Relaxed surfaces of Al (Cm)

Miller indices refer to the conventional cell with roughly a = 34.1 Å, b = 2.8 Å, c = 29.9 Å, beta = 93.1°. A slab's termination, or an adsorbate's site, needn't be the most stable one. Unless it was free, the lattice is the bulk crystal's, which may come from another functional.

A (40-1) slab (Al160), relaxed in r2SCAN with the first 80 atoms held:
160
Lattice="2.8016 0 0 1.4008 60.8598 0 0 0 30.4996" pbc="T T F"
Al 2.802 7.831 11.139
Al 1.401 47.736 11.247
Al 1.401 5.39 11.405
Al 2.802 45.292 11.517
Al 2.802 24.418 11.626
Al 2.802 2.961 11.668
Al 1.401 42.856 11.786
Al 1.401 0.55 11.875
Al 1.401 21.938 11.885
Al 2.802 40.418 12.058
Al 2.802 19.495 12.166
Al 1.401 59.11 12.236
Al 1.401 37.975 12.326
Al 1.401 17.046 12.436
Al 2.802 56.818 12.508
Al 2.802 35.523 12.601
Al 2.802 14.602 12.703
Al 1.401 33.077 12.871
Al 1.401 54.504 12.921
Al 1.401 12.163 12.977
Al 2.802 30.602 13.134
Al 2.802 52.064 13.101
Al 2.802 9.721 13.244
Al 1.401 49.628 13.352
Al 1.401 7.274 13.509
Al 2.802 47.186 13.62
Al 2.802 4.823 13.782
Al 1.401 44.745 13.891
Al 1.401 23.853 13.959
Al 1.401 2.355 14.052
Al 2.802 21.375 14.242
Al 2.802 42.308 14.163
Al 1.401 39.87 14.431
Al 1.401 60.76 14.41
Al 1.401 18.939 14.54
Al 2.802 37.428 14.7
Al 2.802 16.492 14.809
Al 1.401 34.98 14.971
Al 1.401 14.051 15.079
Al 2.802 32.537 15.233
Al 2.802 11.609 15.347
Al 2.802 53.969 15.266
Al 1.401 30.066 15.477
Al 1.401 51.515 15.476
Al 1.401 9.168 15.615
Al 2.802 49.086 15.727
Al 2.802 6.727 15.884
Al 1.401 46.64 15.994
Al 1.401 4.277 16.151
Al 2.802 23.353 16.301
Al 2.802 44.205 16.266
Al 2.802 1.851 16.45
Al 1.401 41.767 16.535
Al 1.401 20.866 16.619
Al 2.802 39.327 16.805
Al 2.802 60.234 16.76
Al 2.802 18.405 16.911
Al 1.401 36.887 17.073
Al 1.401 15.951 17.18
Al 2.802 34.439 17.34
Al 2.802 13.502 17.452
Al 1.401 31.997 17.599
Al 1.401 53.462 17.596
Al 1.401 11.057 17.719
Al 2.802 29.529 17.813
Al 2.802 50.994 17.836
Al 2.802 8.62 17.991
Al 1.401 48.55 18.099
Al 1.401 6.177 18.255
Al 2.802 25.108 18.364
Al 2.802 46.101 18.367
Al 2.802 3.729 18.533
Al 1.401 43.659 18.637
Al 1.401 22.677 18.727
Al 1.401 1.285 18.818
Al 2.802 41.221 18.908
Al 2.802 20.275 19.027
Al 1.401 59.663 19.098
Al 1.401 38.787 19.179
Al 1.401 17.831 19.284
Al 2.802 25.272 6.94
Al 1.401 43.91 7.068
Al 1.401 22.885 7.176
Al 1.401 1.8 7.343
Al 2.802 41.523 7.292
Al 2.802 20.512 7.454
Al 1.401 39.122 7.534
Al 1.401 18.088 7.681
Al 2.802 36.726 7.82
Al 2.802 15.678 7.911
Al 1.401 55.497 8.013
Al 1.401 34.333 8.127
Al 1.401 13.286 8.186
Al 2.802 53.093 8.35
Al 2.802 10.879 8.457
Al 2.802 31.888 8.501
Al 1.401 50.72 8.602
Al 1.401 8.466 8.722
Al 2.802 48.307 8.86
Al 2.802 6.067 8.996
Al 1.401 45.879 9.06
Al 1.401 3.68 9.222
Al 1.401 24.862 9.288
Al 2.802 43.41 9.444
Al 2.802 1.137 9.595
Al 2.802 22.42 9.559
Al 1.401 40.972 9.698
Al 1.401 19.994 9.827
Al 2.802 38.547 9.952
Al 1.401 57.389 10.035
Al 2.802 17.562 10.069
Al 1.401 36.125 10.227
Al 1.401 15.142 10.326
Al 2.802 33.691 10.531
Al 2.802 54.968 10.455
Al 2.802 12.714 10.6
Al 1.401 31.178 10.813
Al 1.401 52.575 10.752
Al 1.401 10.285 10.875
Al 2.802 50.162 10.995
Al 2.802 36.345 19.427
Al 2.802 15.388 19.555
Al 1.401 33.91 19.686
Al 1.401 12.952 19.827
Al 2.802 31.487 19.924
Al 2.802 52.881 19.904
Al 2.802 10.52 20.091
Al 1.401 29.04 20.139
Al 1.401 50.369 20.184
Al 1.401 8.091 20.361
Al 2.802 47.957 20.479
Al 2.802 5.664 20.609
Al 2.802 26.715 20.642
Al 1.401 45.54 20.733
Al 1.401 24.4 20.848
Al 1.401 3.223 20.872
Al 2.802 43.094 20.99
Al 2.802 0.805 21.134
Al 2.802 22.029 21.162
Al 1.401 19.638 21.435
Al 1.401 40.624 21.382
Al 2.802 59.225 21.48
Al 2.802 38.213 21.555
Al 2.802 17.247 21.696
Al 1.401 35.796 21.812
Al 1.401 14.812 21.979
Al 2.802 33.396 22.089
Al 2.802 12.385 22.233
Al 1.401 52.167 22.21
Al 1.401 30.994 22.292
Al 1.401 9.964 22.499
Al 2.802 28.654 22.587
Al 2.802 49.741 22.603
Al 2.802 7.545 22.77
Al 1.401 47.364 22.892
Al 1.401 5.105 22.992
Al 2.802 44.972 23.142
Al 2.802 2.682 23.248
Al 1.401 42.583 23.378
Al 1.401 0.264 23.514
